Relaxed structures from a DFT study of interstitial H in amorphous In-Ga oxide (In:Ga = 1:1)

They can include metastable forms and reference structures, such as a clean host or a free molecule. Learned potentials proposed many of the starting structures, and made any amorphous part.

A periodic cell (Ga36HIn36O108, charge -1), relaxed in r2SCAN:
181
Lattice="13.1439 0 0 0 13.1439 0 0 0 13.1439" pbc="T T T"
In 10.418 7.445 0.146
O 3.77 12.786 0.139
O 5.689 7.549 0.192
O 0.063 4.074 0.37
Ga 12.765 9.949 0.408
O 12.72 0.884 0.482
Ga 5.315 3.51 0.511
In 2.726 10.75 0.453
Ga 8.018 0.387 0.618
O 9.445 5.539 0.568
In 7.413 6.388 0.642
O 12.107 6.408 0.845
In 8.05 10.164 0.861
O 11.418 11.43 0.903
O 6.848 4.425 1.021
Ga 8.229 3.222 1.056
O 8.685 8.16 1.06
In 11.273 4.25 1.155
O 0.913 11.217 1.316
In 0.905 2.405 1.36
O 3.351 7.665 1.404
O 7.342 1.73 1.708
In 3.753 0.872 1.793
O 7.941 12.082 1.796
Ga 11.995 12.97 1.818
O 9.794 3.069 1.917
O 4.681 2.729 1.997
In 5.252 8.557 2.01
O 12.444 9.034 2.014
O 4.189 10.572 2.139
O 10.359 0.442 2.568
O 1.897 0.935 2.572
O 12.314 2.691 2.735
O 6.759 6.921 2.658
O 6.873 9.706 2.68
O 1.853 3.73 2.79
In 12.226 7.22 2.912
O 5.307 0.365 3.073
In 6.099 11.646 3.077
O 4.159 5.46 3.236
O 9.594 10.002 3.155
In 0.258 10.495 3.176
Ga 6.086 2.124 3.323
O 11.481 5.219 3.281
In 2.702 7.092 3.307
In 8.438 8.177 3.283
Ga 10.612 2.136 3.432
O 12.769 12.475 3.434
In 9.371 12.036 3.536
O 6.773 3.898 3.631
Ga 5.997 5.548 3.652
O 0.807 6.39 3.685
O 1.974 9.252 3.658
Ga 3.352 3.887 3.806
In 0.187 4.294 3.9
Ga 3.561 10.252 3.882
O 10.389 7.455 4.006
O 4.414 8.371 3.993
In 1.287 0.24 4.414
O 4.542 2.691 4.548
O 9.701 3.464 4.592
Ga 10.159 5.488 4.585
O 8.328 5.712 4.743
O 2.607 11.735 4.655
O 7.518 12.009 4.777
O 7.307 1.805 4.865
O 12.658 9.494 4.86
O 5.094 10.827 4.882
In 10.557 9.457 5.025
Ga 7.9 3.674 5.111
O 10.911 1.294 5.163
O 10.455 11.587 5.246
O 8.269 8.653 5.336
O 2.42 4.384 5.443
O 5.756 6.121 5.398
O 12.84 3.307 5.62
O 2.758 7.292 5.638
Ga 4.62 7.538 5.72
In 1.357 9.038 5.668
In 6.877 10.154 5.826
Ga 7.024 0.341 5.884
O 2.257 1.439 5.902
Ga 11.452 12.904 5.989
Ga 4.077 1.798 6.05
O 5.168 0.326 6.229
O 0.167 12.891 6.165
In 7.539 6.796 6.34
O 10.569 5.117 6.353
H 11.827 7.356 6.44
In 10.941 2.971 6.469
In 3.787 11.805 6.477
Ga 2.433 5.79 6.669
O 5.892 8.404 6.712
In 1.309 3.166 6.853
O 7.291 4.233 6.907
O 2.698 10.057 6.925
O 10.642 9.459 7.113
O 9.218 2.246 7.543
O 4.04 5.913 7.542
O 0.868 8.238 7.479
O 7.765 13.065 7.548
Ga 0.993 0.239 7.744
O 4.099 2.618 7.726
O 1.117 5.111 7.731
Ga 12.161 8.311 7.675
O 7.668 10.091 7.776
O 5.293 11.229 7.823
O 11.023 13.13 7.806
In 5.345 4.344 8.007
O 8.745 7.214 8.023
Ga 9.156 9.096 8.046
O 2.856 13.027 8.146
In 10.618 5.53 8.31
O 0.683 1.939 8.401
Ga 8.22 3.477 8.446
Ga 2.335 8.917 8.406
Ga 9.359 0.512 8.505
O 11.598 3.647 8.499
In 5.819 9.395 8.691
Ga 6.418 12.414 8.664
O 4.054 8.382 8.814
O 12.093 6.767 8.979
O 0.414 12.165 8.971
Ga 3.966 1.196 9.134
O 12.079 9.491 9.212
In 11.595 11.551 9.236
O 5.793 0.85 9.339
O 6.021 6.133 9.291
Ga 0.614 5.828 9.438
Ga 4.025 6.609 9.433
O 6.686 3.378 9.488
O 9.033 4.836 9.456
O 2.075 6.968 9.527
O 9.534 11.946 9.568
Ga 12.733 2.825 9.677
O 9.178 9.099 9.909
O 1.837 9.75 9.938
In 2.175 11.729 10.018
O 8.994 1.53 10.105
O 3.923 4.788 10.053
In 7.905 7.121 10.053
O 6.731 11.358 10.174
O 0.673 4.198 10.415
O 3.003 2.038 10.462
O 6.5 8.65 10.526
Ga 8.461 10.743 10.468
In 11.516 8.157 10.638
O 3.907 12.748 10.634
O 11.968 1.532 10.79
In 6.993 1.705 10.946
In 5.804 4.71 11.016
O 9.945 6.86 11.234
O 0.015 6.866 11.308
In 1.874 8.127 11.313
O 11.846 11.957 11.362
In 2.617 3.895 11.484
O 3.937 7.489 11.459
Ga 10.124 1.925 11.624
In 9.333 4.793 11.619
O 1.429 12.889 11.648
O 7.442 5.833 11.696
Ga 12.862 0.293 11.862
Ga 2.948 0.808 11.906
In 5.389 11.838 11.924
O 5.523 2.784 11.978
Ga 5.308 8.83 11.955
O 3.943 10.195 11.962
O 10.903 3.573 12.088
O 8.396 2.855 12.324
O 9.003 10.829 12.254
O 6.832 0.147 12.373
O 11.429 9.101 12.498
Ga 10.456 11.884 12.543
O 2.098 5.802 12.568
O 9.706 0.458 12.812
O 4.49 4.925 12.818
Ga 0.282 5.745 12.789
O 1.245 9.365 12.783
O 2.527 2.284 13.047
O 6.263 10.191 12.986
Ga 3.773 6.568 13.125

A periodic cell (Ga36HIn36O108, charge -1), relaxed in HSE06:
181
Lattice="13.1439 0 0 0 13.1439 0 0 0 13.1439" pbc="T T T"
O 3.745 12.799 0.132
In 10.422 7.462 0.161
O 5.75 7.652 0.204
O 0.022 4.068 0.39
Ga 12.785 9.958 0.422
O 12.741 0.872 0.496
Ga 5.386 3.558 0.526
In 2.73 10.779 0.458
Ga 7.996 0.376 0.609
O 9.46 5.571 0.557
In 7.398 6.395 0.629
In 8.003 10.159 0.819
O 12.119 6.423 0.87
O 11.449 11.438 0.894
Ga 8.278 3.2 1.042
In 11.251 4.295 1.138
O 6.936 4.426 1.068
O 8.687 8.179 1.055
In 0.897 2.415 1.365
O 3.353 7.633 1.417
O 0.941 11.189 1.363
O 7.373 1.73 1.709
In 3.753 0.902 1.767
O 7.95 12.066 1.78
Ga 12.021 12.96 1.833
O 9.841 3.059 1.901
O 4.7 2.738 1.965
In 5.244 8.545 2.024
O 12.467 9.019 2.013
O 4.183 10.554 2.137
O 10.391 0.424 2.592
O 1.919 0.97 2.585
O 6.765 6.925 2.659
O 6.865 9.714 2.652
O 12.345 2.671 2.767
O 1.85 3.76 2.772
In 12.213 7.229 2.94
O 5.321 0.355 3.003
In 6.094 11.642 3.064
O 9.605 9.998 3.183
In 0.244 10.463 3.195
Ga 6.084 2.113 3.312
O 11.475 5.224 3.287
O 4.161 5.457 3.276
In 2.7 7.067 3.305
In 8.449 8.194 3.254
Ga 10.639 2.132 3.43
O 12.805 12.446 3.434
In 9.371 12.026 3.52
O 6.728 3.889 3.672
Ga 6.009 5.558 3.667
O 0.803 6.403 3.696
O 1.968 9.25 3.68
Ga 3.354 3.866 3.786
In 0.179 4.298 3.873
Ga 3.548 10.26 3.878
O 10.374 7.446 4.015
O 4.386 8.369 3.979
In 1.306 0.224 4.403
O 4.504 2.624 4.506
O 9.685 3.451 4.578
Ga 10.14 5.471 4.583
O 8.311 5.691 4.749
O 2.634 11.75 4.66
O 12.632 9.387 4.84
O 7.517 12.007 4.758
O 7.29 1.789 4.858
O 5.101 10.816 4.866
In 10.539 9.465 5.042
Ga 7.888 3.656 5.115
O 10.938 1.31 5.171
O 10.476 11.595 5.217
O 8.258 8.652 5.303
O 2.44 4.325 5.433
O 5.767 6.162 5.402
O 12.806 3.393 5.617
O 2.777 7.256 5.67
Ga 4.627 7.575 5.689
In 1.336 8.96 5.651
In 6.887 10.15 5.78
Ga 7.002 0.328 5.873
O 2.236 1.435 5.901
Ga 4.058 1.777 6.04
Ga 11.446 12.909 5.991
O 0.161 12.893 6.147
O 5.148 0.299 6.207
In 7.549 6.823 6.312
O 10.494 5.099 6.367
In 10.921 2.977 6.456
In 3.781 11.773 6.48
Ga 2.508 5.712 6.645
H 11.619 7.274 6.67
O 5.878 8.442 6.684
In 1.262 3.146 6.819
O 7.285 4.184 6.91
O 2.713 9.989 6.857
O 10.611 9.5 7.127
O 0.792 8.281 7.476
O 7.737 13.087 7.546
O 9.242 2.247 7.566
O 4.069 5.808 7.569
Ga 0.976 0.223 7.728
O 4.14 2.579 7.719
O 1.168 5.082 7.704
Ga 12.108 8.34 7.75
O 7.623 10.139 7.729
O 11.003 13.106 7.803
O 5.218 11.254 7.897
In 5.391 4.284 8.02
O 8.66 7.271 8.013
Ga 9.107 9.139 8.049
O 2.831 13.009 8.134
In 10.709 5.529 8.302
O 0.678 1.924 8.379
Ga 8.259 3.502 8.448
Ga 2.338 8.883 8.354
Ga 9.347 0.509 8.505
O 11.636 3.64 8.461
In 5.786 9.405 8.655
Ga 6.407 12.423 8.667
O 4.051 8.335 8.768
O 0.385 12.14 8.943
Ga 3.957 1.174 9.123
O 12.173 6.708 9.08
O 6.006 6.109 9.315
O 11.993 9.466 9.278
In 11.572 11.549 9.252
O 5.779 0.851 9.369
O 9.1 4.86 9.425
Ga 0.69 5.786 9.398
Ga 4.031 6.57 9.401
O 6.73 3.398 9.504
O 2.09 6.978 9.505
O 9.521 11.933 9.549
Ga 12.736 2.811 9.656
O 9.048 9.11 9.901
O 1.864 9.767 9.862
In 7.868 7.177 10.04
In 2.145 11.743 9.995
O 8.983 1.512 10.114
O 3.911 4.797 10.132
O 6.731 11.394 10.181
O 2.995 2.013 10.448
O 0.686 4.181 10.388
O 6.401 8.649 10.487
Ga 8.443 10.769 10.486
O 3.873 12.738 10.624
In 11.658 8.085 10.725
O 11.97 1.56 10.801
In 6.985 1.732 10.951
In 5.82 4.747 11.03
O 10.01 6.89 11.25
In 1.921 8.224 11.273
O 0.168 6.907 11.423
O 11.814 11.996 11.355
In 2.581 3.838 11.455
O 3.889 7.512 11.518
Ga 10.099 1.944 11.623
In 9.358 4.844 11.596
O 1.399 12.893 11.616
O 7.486 5.878 11.674
Ga 12.844 0.312 11.867
Ga 2.917 0.792 11.897
In 5.37 11.87 11.888
O 5.536 2.838 11.987
Ga 5.287 8.863 11.962
O 3.924 10.214 11.971
O 10.88 3.59 12.075
O 8.4 2.875 12.309
O 9.013 10.841 12.26
O 6.798 0.181 12.374
O 11.453 9.098 12.523
Ga 10.454 11.901 12.562
O 2.162 5.59 12.689
O 1.243 9.46 12.717
O 9.69 0.469 12.818
O 4.725 5.07 12.891
Ga 0.346 5.746 12.868
O 6.264 10.261 12.918
O 2.494 2.269 13.027
Ga 3.735 6.547 13.131

A periodic cell (Ga36HIn36O108, charge -1), relaxed in r2SCAN:
181
Lattice="13.1439 0 0 0 13.1439 0 0 0 13.1439" pbc="T T T"
O 2.662 2.218 0.018
In 10.465 7.413 0.145
O 5.731 7.548 0.173
O 3.838 12.757 0.202
O 13.067 3.997 0.278
Ga 12.729 10.019 0.422
In 2.682 10.877 0.415
O 12.714 0.899 0.505
O 9.519 5.468 0.529
Ga 7.979 0.342 0.616
Ga 5.359 3.538 0.553
In 7.427 6.374 0.63
O 12.17 6.387 0.792
In 8.073 10.134 0.807
O 11.359 11.406 0.933
Ga 8.299 3.194 1.042
O 6.927 4.406 1.021
O 8.706 8.112 1.043
In 0.87 2.426 1.368
In 11.364 4.364 1.396
O 3.359 7.584 1.419
O 0.877 11.286 1.369
O 7.374 1.727 1.691
In 3.739 0.95 1.786
O 7.915 12.04 1.777
Ga 12.027 12.914 1.803
O 9.879 3.049 1.88
O 4.728 2.768 2.044
In 5.237 8.495 1.993
O 12.457 9.036 2.012
O 4.178 10.499 2.082
O 10.356 0.407 2.52
O 1.883 0.948 2.59
O 6.858 9.672 2.616
O 6.771 6.881 2.67
O 1.848 3.747 2.757
O 12.354 2.711 2.851
In 12.312 7.222 2.91
O 5.306 0.366 3.046
In 6.062 11.62 3.009
O 9.596 9.999 3.104
In 0.34 10.454 3.202
Ga 6.108 2.115 3.327
O 4.167 5.416 3.269
In 2.698 6.983 3.309
In 8.415 8.196 3.259
Ga 10.628 2.084 3.389
O 11.563 5.233 3.377
In 9.385 12.023 3.534
O 12.687 12.404 3.463
O 1.97 9.04 3.554
O 6.78 3.902 3.657
Ga 5.985 5.537 3.686
Ga 3.333 3.847 3.818
O 0.809 6.342 3.78
Ga 3.538 10.122 3.801
O 10.392 7.441 3.967
O 4.423 8.308 4.016
In 0.303 4.233 4.115
In 1.27 0.11 4.352
O 2.336 11.404 4.528
O 4.529 2.672 4.579
O 9.712 3.5 4.573
Ga 10.187 5.531 4.626
O 7.511 11.975 4.722
O 7.372 1.792 4.809
O 8.356 5.7 4.836
O 12.682 9.373 4.848
O 5.012 10.859 4.8
In 10.586 9.434 4.928
O 10.797 1.217 5.095
Ga 7.902 3.677 5.13
O 8.234 8.696 5.302
O 10.441 11.512 5.304
O 2.279 4.288 5.382
O 5.741 6.083 5.449
In 1.443 9.023 5.598
O 2.734 7.21 5.718
Ga 7.073 0.325 5.814
O 12.821 3.217 5.797
Ga 4.579 7.497 5.759
In 6.801 10.196 5.837
O 2.577 0.742 5.881
Ga 11.468 12.883 5.952
Ga 4.112 1.753 6.074
O 0.163 12.928 6.143
O 5.273 0.314 6.239
In 10.857 2.935 6.348
In 7.51 6.876 6.316
O 10.752 5.169 6.367
In 3.737 11.875 6.359
Ga 2.388 5.598 6.655
O 5.875 8.401 6.705
O 7.295 4.121 6.931
O 2.786 10.024 6.868
O 10.701 8.867 6.966
O 0.793 8.352 7.422
Ga 1.208 0.537 7.543
O 9.285 2.294 7.536
O 7.811 13.053 7.481
In 0.685 3.139 7.615
O 3.97 5.812 7.572
O 5.39 11.189 7.631
O 10.987 0.059 7.737
O 4.174 2.583 7.726
O 7.764 10.055 7.734
O 1.028 5.21 7.842
In 5.385 4.332 7.946
Ga 12.256 8.677 7.902
Ga 9.194 8.992 7.997
O 8.65 7.17 8.051
O 2.967 13.018 8.231
In 10.71 5.479 8.347
Ga 2.394 8.934 8.36
Ga 9.328 0.535 8.453
Ga 8.213 3.406 8.523
Ga 6.428 12.407 8.557
O 11.881 3.635 8.656
In 5.869 9.42 8.691
O 4.106 8.393 8.833
O 12.004 7.008 8.885
O 0.479 12.673 8.981
Ga 4.031 1.21 9.126
O 5.834 0.82 9.296
O 5.949 6.1 9.303
O 11.988 9.86 9.266
O 9.093 4.795 9.431
Ga 3.976 6.594 9.419
In 11.696 12.017 9.388
O 6.633 3.406 9.513
Ga 0.542 6.117 9.494
O 2.069 7.16 9.46
O 9.564 12.095 9.638
O 1.815 9.897 9.796
O 9.274 9.134 9.857
O 8.78 1.62 9.968
In 7.869 7.072 10.049
In 2.156 11.878 9.959
O 6.746 11.311 10.062
O 3.791 4.822 10.152
Ga 12.294 3.114 10.431
Ga 8.516 10.788 10.4
H 1.346 1.942 10.531
O 3.04 2.021 10.473
O 6.516 8.614 10.519
In 11.383 8.394 10.642
O 11.537 1.199 10.666
O 0.372 4.683 10.698
O 3.967 12.769 10.69
In 6.888 1.696 10.944
In 5.725 4.724 11.017
O 0.628 2.16 11.169
O 9.961 6.87 11.217
O 0.037 7.188 11.26
In 1.92 8.382 11.27
Ga 9.944 1.779 11.506
O 3.871 7.486 11.486
O 12.005 11.909 11.498
O 10.916 3.484 11.613
In 2.596 3.851 11.616
In 9.341 4.792 11.607
O 7.44 5.788 11.683
Ga 12.929 0.438 11.833
O 1.497 12.784 11.776
In 5.406 11.788 11.893
Ga 3.004 0.753 11.967
O 5.507 2.802 12.016
Ga 5.305 8.799 11.953
O 3.922 10.147 11.952
O 9.029 10.818 12.197
O 8.463 2.854 12.309
O 6.8 0.136 12.354
Ga 0.207 5.662 12.51
Ga 10.487 11.884 12.525
O 11.362 9.148 12.556
O 2.041 5.661 12.659
O 9.621 0.402 12.787
O 1.217 9.518 12.769
O 4.523 4.948 12.872
O 6.297 10.181 12.915
Ga 3.66 6.529 13.108

A periodic cell (Ga36HIn36O108, charge -1), relaxed in HSE06:
181
Lattice="13.1439 0 0 0 13.1439 0 0 0 13.1439" pbc="T T T"
In 10.463 7.404 0.149
O 5.86 7.702 0.192
O 3.8 12.767 0.182
O 13.033 3.99 0.276
Ga 12.753 9.997 0.433
In 2.711 10.854 0.43
O 12.737 0.894 0.514
O 9.541 5.476 0.524
Ga 7.96 0.322 0.603
Ga 5.405 3.6 0.577
In 7.401 6.367 0.63
O 12.177 6.396 0.815
In 8.017 10.108 0.754
O 11.411 11.403 0.909
Ga 8.335 3.159 1.042
O 8.718 8.116 1.048
O 7.007 4.395 1.075
In 0.874 2.445 1.378
In 11.359 4.384 1.409
O 3.381 7.553 1.423
O 0.927 11.243 1.392
O 7.408 1.706 1.702
In 3.743 0.965 1.751
O 7.931 12.011 1.754
Ga 12.054 12.901 1.803
O 9.916 3.03 1.872
O 4.744 2.764 2.012
In 5.242 8.477 2.011
O 12.486 9.021 2.024
O 4.189 10.476 2.083
O 10.393 0.379 2.534
O 1.91 0.985 2.594
O 6.865 9.679 2.588
O 6.772 6.882 2.686
O 1.835 3.774 2.765
O 12.371 2.721 2.863
In 12.297 7.221 2.926
O 5.314 0.355 2.99
In 6.077 11.619 3.001
O 9.629 9.989 3.14
In 8.428 8.221 3.235
In 0.342 10.436 3.209
Ga 6.095 2.109 3.317
O 4.151 5.422 3.321
In 2.693 6.985 3.299
Ga 10.652 2.072 3.376
O 11.557 5.238 3.392
O 12.738 12.388 3.444
In 9.393 12.002 3.517
O 1.98 9.056 3.587
O 6.732 3.901 3.695
Ga 5.977 5.548 3.708
Ga 3.312 3.851 3.838
O 0.807 6.366 3.788
Ga 3.551 10.134 3.805
O 10.387 7.437 3.982
O 4.406 8.305 4.007
In 0.297 4.245 4.12
In 1.303 0.104 4.333
O 4.488 2.636 4.549
O 2.413 11.447 4.538
O 9.69 3.502 4.564
Ga 10.171 5.533 4.638
O 7.526 11.978 4.71
O 7.349 1.787 4.803
O 5.051 10.842 4.787
O 8.343 5.688 4.863
In 10.595 9.435 4.95
O 12.686 9.367 4.856
O 10.807 1.23 5.088
Ga 7.883 3.672 5.133
O 8.222 8.701 5.274
O 10.462 11.518 5.281
O 2.258 4.281 5.391
O 5.741 6.108 5.469
In 1.43 8.96 5.602
Ga 4.582 7.526 5.737
Ga 7.06 0.319 5.802
O 12.785 3.285 5.811
O 2.752 7.19 5.757
In 6.819 10.204 5.821
O 2.549 0.766 5.887
Ga 11.468 12.892 5.945
Ga 4.102 1.736 6.062
O 0.158 12.951 6.106
O 5.256 0.29 6.203
In 10.829 2.946 6.313
In 7.508 6.918 6.289
O 10.704 5.171 6.39
In 3.74 11.854 6.353
Ga 2.399 5.571 6.673
O 5.867 8.432 6.682
O 2.788 9.987 6.829
O 7.285 4.056 6.942
O 10.681 8.866 6.988
O 0.775 8.355 7.433
Ga 1.205 0.537 7.507
O 7.795 13.082 7.477
O 9.333 2.305 7.575
In 0.666 3.14 7.604
O 3.957 5.714 7.622
O 10.972 0.023 7.73
O 4.206 2.554 7.715
O 7.751 10.075 7.712
O 5.371 11.201 7.651
O 1.037 5.2 7.865
Ga 12.238 8.653 7.92
In 5.413 4.292 7.955
Ga 9.165 9.001 8.014
O 8.553 7.212 8.058
O 2.956 13.003 8.207
Ga 2.406 8.922 8.338
In 10.755 5.432 8.368
Ga 9.328 0.532 8.455
Ga 8.227 3.404 8.537
Ga 6.435 12.409 8.56
O 11.909 3.641 8.682
In 5.849 9.423 8.664
O 4.109 8.354 8.802
O 12.009 6.987 8.909
O 0.458 12.653 8.932
Ga 4.029 1.184 9.107
O 5.824 0.805 9.326
O 5.91 6.067 9.335
O 11.986 9.83 9.288
O 9.108 4.809 9.42
Ga 3.959 6.56 9.41
In 11.689 11.985 9.368
O 6.645 3.418 9.533
Ga 0.56 6.118 9.514
O 2.073 7.17 9.465
O 9.567 12.092 9.628
O 1.853 9.908 9.764
O 9.257 9.143 9.861
In 2.124 11.891 9.928
O 8.766 1.611 9.975
In 7.817 7.075 10.043
O 6.758 11.324 10.056
O 3.74 4.848 10.266
H 1.271 1.87 10.436
O 3.048 1.996 10.445
Ga 12.275 3.117 10.446
Ga 8.516 10.798 10.407
O 6.471 8.615 10.484
O 11.544 1.236 10.703
O 0.398 4.681 10.716
In 11.391 8.377 10.663
O 3.927 12.753 10.671
In 6.87 1.732 10.953
In 5.695 4.748 11.049
O 0.649 2.181 11.121
O 9.98 6.88 11.229
In 1.943 8.428 11.248
O 0.082 7.173 11.286
Ga 9.927 1.786 11.508
In 2.424 3.776 11.515
O 3.846 7.511 11.544
O 11.971 11.93 11.469
O 10.891 3.506 11.592
In 9.335 4.815 11.608
O 7.454 5.802 11.677
O 1.457 12.809 11.719
Ga 12.9 0.435 11.844
In 5.383 11.831 11.849
Ga 2.966 0.751 11.948
O 5.517 2.861 12.042
Ga 5.301 8.834 11.955
O 3.913 10.161 11.956
O 9.046 10.803 12.198
O 6.769 0.174 12.35
O 8.472 2.858 12.31
Ga 0.228 5.669 12.549
Ga 10.485 11.88 12.534
O 11.39 9.119 12.569
O 2.062 5.526 12.729
O 1.224 9.536 12.746
O 9.608 0.392 12.782
O 6.301 10.268 12.832
O 4.78 5.147 12.988
O 2.618 2.22 13.13
Ga 3.598 6.493 13.102

A periodic cell (Ga36In36O108), relaxed in r2SCAN:
180
Lattice="13.1439 0 0 0 13.1439 0 0 0 13.1439" pbc="T T T"
O 2.628 2.158 0.098
O 3.868 12.809 0.137
O 12.911 4.043 0.191
In 10.483 7.393 0.176
O 5.82 7.726 0.166
Ga 12.71 10.09 0.344
In 2.614 10.971 0.31
O 9.658 5.419 0.457
Ga 7.99 0.346 0.601
O 12.747 0.905 0.553
In 7.342 6.356 0.604
Ga 5.416 3.628 0.661
In 8.013 10.098 0.774
Ga 8.376 3.17 1.037
O 12.215 6.458 0.964
O 8.685 8.067 1.004
O 11.31 11.432 1.044
O 7.037 4.398 1.165
In 0.851 2.52 1.307
O 3.289 7.573 1.313
O 0.854 11.31 1.341
In 11.337 4.416 1.5
In 3.705 0.991 1.745
O 7.372 1.735 1.662
O 7.932 12.034 1.756
Ga 12.004 12.972 1.835
In 5.161 8.584 1.925
O 12.474 9.056 1.922
O 4.682 2.854 2.123
O 9.848 3.123 2.055
O 4.14 10.585 2.052
O 10.367 0.455 2.597
O 1.848 4.022 2.62
O 6.835 9.678 2.583
O 6.775 6.861 2.685
O 1.945 1.249 2.773
O 12.362 2.79 2.787
O 5.315 0.389 2.957
In 12.248 7.361 3.035
In 6.06 11.638 2.965
O 9.58 9.957 3.085
In 2.732 6.95 3.191
In 8.382 8.186 3.196
In 0.19 10.482 3.155
Ga 6.116 2.101 3.347
O 4.178 5.398 3.298
Ga 10.679 2.118 3.494
O 11.63 5.303 3.479
In 9.379 11.992 3.472
O 12.738 12.456 3.478
Ga 3.37 3.754 3.645
O 1.932 9.331 3.592
Ga 5.992 5.524 3.699
O 6.746 3.88 3.806
Ga 3.484 10.332 3.789
O 0.852 6.599 3.942
O 4.316 8.339 3.878
In 0.345 4.365 4.021
O 10.279 7.37 3.993
In 1.234 0.263 4.407
O 4.409 2.551 4.59
O 2.671 11.876 4.604
O 9.793 3.458 4.735
Ga 10.238 5.434 4.747
O 12.551 9.149 4.691
O 7.496 11.999 4.705
O 7.383 1.742 4.801
O 5.086 10.772 4.766
In 10.467 9.364 4.964
O 8.427 5.586 5.124
O 10.962 1.196 5.169
Ga 7.936 3.605 5.234
O 10.43 11.448 5.246
O 8.251 8.714 5.273
O 2.321 4.227 5.371
O 5.747 6.193 5.419
In 1.312 8.661 5.449
O 12.883 3.14 5.519
Ga 4.633 7.67 5.599
O 2.854 7.182 5.707
Ga 6.967 0.32 5.812
In 6.89 10.252 5.826
Ga 11.45 12.777 5.964
Ga 3.963 1.755 6.143
O 0.176 12.629 6.122
O 5.125 0.305 6.196
O 2.042 1.383 6.274
In 7.476 6.977 6.297
In 3.849 11.672 6.39
In 11.091 2.853 6.523
O 10.977 5.13 6.47
Ga 2.574 5.597 6.585
O 5.886 8.491 6.661
O 2.776 9.837 6.651
In 1.067 3.207 7.045
O 7.257 3.858 7.021
O 10.681 8.803 7.026
O 0.746 8.305 7.364
O 7.787 13.056 7.446
Ga 1.21 0.05 7.516
O 9.443 2.25 7.608
O 1.083 5.224 7.611
O 4.028 5.659 7.655
O 7.779 10.084 7.741
O 5.451 11.18 7.661
O 10.976 12.995 7.742
O 4.076 2.525 7.816
Ga 12.268 8.7 7.953
In 5.423 4.206 8.065
O 8.605 7.243 8.085
Ga 9.218 9.094 8.098
O 2.979 12.822 8.099
In 10.332 5.936 8.18
Ga 2.411 8.854 8.22
O 12.615 2.605 8.27
Ga 9.345 0.473 8.421
Ga 8.278 3.291 8.599
Ga 6.493 12.391 8.609
In 5.859 9.395 8.692
O 4.102 8.327 8.78
O 12.005 6.988 8.883
O 0.515 12.604 9.079
Ga 4.042 1.061 9.158
O 5.871 0.814 9.295
Ga 0.55 5.995 9.282
O 11.953 9.85 9.321
O 9.11 4.8 9.355
O 5.942 6.086 9.395
Ga 3.966 6.537 9.436
O 2.028 7.101 9.396
In 11.677 12.043 9.544
O 6.676 3.409 9.622
O 1.777 9.804 9.65
O 9.528 12.083 9.674
O 8.739 1.586 9.932
O 9.23 9.14 9.936
O 6.741 11.294 10.093
In 2.18 11.721 10.066
Ga 12.51 2.803 10.159
In 7.816 7.082 10.152
O 0.43 4.489 10.303
O 3.752 4.825 10.283
O 3.227 1.993 10.516
O 6.463 8.632 10.529
Ga 8.498 10.801 10.487
O 11.568 0.95 10.617
O 3.942 12.724 10.569
In 11.42 8.339 10.683
In 6.879 1.737 10.992
O 10.949 3.369 11.057
In 5.694 4.729 11.113
O 9.964 6.863 11.182
In 1.848 8.339 11.191
O 0.656 2.086 11.28
In 2.208 3.683 11.296
O 0.028 7.059 11.342
Ga 10.004 1.737 11.39
In 9.487 4.757 11.539
O 3.802 7.502 11.498
O 7.516 5.72 11.714
O 12.077 11.811 11.657
Ga 13.018 0.444 11.886
Ga 2.942 0.796 11.944
Ga 5.237 8.859 11.944
O 3.87 10.213 11.858
In 5.383 11.855 11.872
O 1.554 12.661 11.861
O 5.578 2.856 12.158
O 6.832 0.145 12.326
O 8.618 2.873 12.314
O 9.037 10.839 12.255
O 2.03 5.439 12.637
O 11.333 9.135 12.563
O 1.165 9.609 12.605
Ga 10.497 11.905 12.603
Ga 0.211 5.745 12.702
O 9.647 0.427 12.776
O 6.236 10.272 12.898
Ga 3.545 6.435 13.033
O 4.862 5.214 13.074
